Relaxed structures: Fm-3m ZrO2(111) on P63mc GaN(10-10)

3 cells of ZrO2(111) on 2 of GaN(10-10), with [11-2] along [1-21-3]; the film is strained by +2.3% and −3.8% in the plane and +1.1% along its normal. The learned potential PET-MAD placed the film on the substrate, for up to three pairs of terminations. DFT then relaxed up to 6 Å on each side of the interface, with the rest of the substrate held and the rest of the film rigid, and the same atoms of each slab alone.

The interface (28 Ga, 28 N, 42 O and 21 Zr atoms), relaxed in r2SCAN+rVV10:
119
Lattice="3.1824 5.1828 0 -3.1824 5.1828 0 0 0 53.76" pbc="T T F"
N 0 3.224 7.328
N 0 8.407 7.328
Ga -0.001 5.015 7.591
Ga -0.001 10.198 7.591
Ga -1.59 2.605 8.132
Ga 1.593 2.605 8.132
N -1.592 5.841 8.206
N 1.591 5.841 8.206
N -1.59 3.223 10.053
N 1.592 3.223 10.053
Ga -1.592 5.163 10.107
Ga 1.59 5.163 10.107
N -0.002 0.646 10.97
Ga 0.001 2.606 10.96
N -0.002 5.829 10.97
Ga 0.001 7.788 10.96
Ga 0 0 12.809
N 0 3.23 12.809
Ga 0 5.183 12.809
N 0 8.413 12.809
Ga -1.591 2.591 13.727
Ga 1.591 2.591 13.727
N -1.591 5.822 13.727
N 1.591 5.822 13.727
N -1.591 3.23 15.565
N 1.591 3.23 15.565
Ga -1.591 5.183 15.565
Ga 1.591 5.183 15.565
N 0 0.639 16.484
Ga 0 2.591 16.484
N 0 5.822 16.484
Ga 0 7.774 16.484
Ga 0 0 18.321
N 0 3.23 18.321
Ga 0 5.183 18.321
N 0 8.413 18.321
Ga -1.591 2.591 19.24
Ga 1.591 2.591 19.24
N -1.591 5.822 19.24
N 1.591 5.822 19.24
N -1.597 3.231 21.079
N 1.586 3.238 21.07
Ga -1.585 5.184 21.078
Ga 1.595 5.191 21.077
N 0.014 0.638 21.984
Ga -0.004 2.587 21.972
N 0.001 5.82 21.994
Ga -0.012 7.766 21.972
N -0.004 3.252 23.818
Ga 3.145 5.191 23.84
N -0.05 8.421 23.822
Ga 0.084 5.199 23.858
Ga -1.629 7.707 24.639
Ga 1.566 7.76 24.641
N -1.569 5.765 24.734
N 1.632 5.883 24.724
O -1.799 3.444 26.404
O 1.292 2.485 26.55
Zr -1.565 5.504 26.817
O 0.374 5.586 27.292
O 2.949 5.547 27.842
Zr 1.607 7.221 27.905
Zr 1.566 3.926 27.954
O -0.303 3.511 28.668
O -0.206 7.735 28.665
O -1.515 5.593 30.044
O 1.724 7.024 30.021
O 1.697 4.07 30.058
Zr -0.421 3.902 30.784
Zr -0.415 7.257 30.761
Zr 2.884 5.576 30.926
O 0.693 8.954 31.537
O 0.677 2.19 31.553
O 0.561 5.577 31.636
O -0.496 3.849 33.041
O 2.687 5.576 33.041
O -0.496 7.304 33.041
Zr 0.581 2.121 33.79
Zr 0.581 5.576 33.79
Zr 0.581 9.031 33.79
O 1.657 3.849 34.54
O -1.526 5.576 34.54
O 1.657 7.304 34.54
O 0.565 2.121 36.006
O 0.565 5.576 36.006
O 0.565 9.031 36.006
Zr 1.642 3.848 36.756
Zr -1.541 5.576 36.756
Zr 1.642 7.303 36.756
O -0.465 3.849 37.505
O 2.717 5.576 37.505
O -0.465 7.304 37.505
O 1.626 3.849 38.972
O -1.556 5.576 38.972
O 1.626 7.304 38.972
Zr -0.48 3.848 39.721
Zr 2.703 5.576 39.721
Zr -0.48 7.303 39.721
O 0.596 2.121 40.471
O 0.596 5.576 40.471
O 0.596 9.031 40.471
O -0.545 3.848 41.934
O 2.637 5.575 41.934
O -0.545 7.303 41.934
Zr 0.509 2.119 42.679
Zr 0.509 5.574 42.679
Zr 0.509 9.029 42.679
O 1.584 3.848 43.434
O -1.599 5.576 43.434
O 1.584 7.303 43.434
O 0.426 2.119 44.855
O 0.426 5.574 44.855
O 0.426 9.029 44.855
Zr 1.621 3.846 45.603
Zr -1.561 5.573 45.603
Zr 1.621 7.301 45.603
O -0.698 3.847 46.445
O 2.484 5.575 46.445
O -0.698 7.302 46.445

The strained slab of Fm-3m ZrO2(111) alone (42 O and 21 Zr atoms), relaxed in r2SCAN+rVV10:
63
Lattice="3.1824 5.1828 0 -3.1824 5.1828 0 0 0 33.6" pbc="T T F"
O -2.14 3.858 7.07
O 0.731 2.118 7.208
O 0.731 5.596 7.208
Zr -1.448 5.578 7.967
Zr 1.735 7.319 7.967
Zr 1.608 3.857 8.081
O 2.872 5.481 8.716
O -0.31 7.416 8.716
O -0.309 3.857 8.823
O -1.462 5.626 10.143
O 1.72 7.272 10.142
O 1.695 3.857 10.232
Zr 2.799 5.587 10.907
Zr -0.384 7.311 10.907
Zr -0.403 3.858 10.969
O 0.647 2.123 11.689
O 0.647 5.592 11.689
O 0.687 9.04 11.661
O -0.486 3.858 13.149
O 2.696 5.585 13.149
O -0.486 7.313 13.149
Zr 0.591 2.13 13.899
Zr 0.59 5.585 13.899
Zr 0.59 9.04 13.899
O 1.666 3.858 14.648
O -1.516 5.585 14.648
O 1.666 7.313 14.648
O 0.575 2.13 16.115
O 0.575 5.585 16.115
O 0.575 9.041 16.115
Zr 1.651 3.858 16.864
Zr -1.531 5.585 16.864
Zr 1.651 7.313 16.864
O -0.455 3.858 17.614
O 2.727 5.585 17.614
O -0.455 7.313 17.614
O 1.636 3.858 19.08
O -1.547 5.585 19.08
O 1.636 7.313 19.08
Zr -0.47 3.858 19.83
Zr 2.712 5.585 19.83
Zr -0.47 7.313 19.83
O 0.606 2.13 20.579
O 0.605 5.585 20.579
O 0.606 9.041 20.579
O -0.535 3.857 22.042
O 2.647 5.585 22.042
O -0.536 7.312 22.042
Zr 0.519 2.128 22.788
Zr 0.519 5.583 22.788
Zr 0.519 9.038 22.788
O 1.593 3.857 23.543
O -1.589 5.585 23.543
O 1.593 7.313 23.543
O 0.435 2.128 24.963
O 0.435 5.583 24.963
O 0.435 9.039 24.963
Zr 1.631 3.855 25.711
Zr -1.552 5.583 25.711
Zr 1.631 7.31 25.711
O -0.689 3.857 26.554
O 2.494 5.584 26.554
O -0.689 7.312 26.554
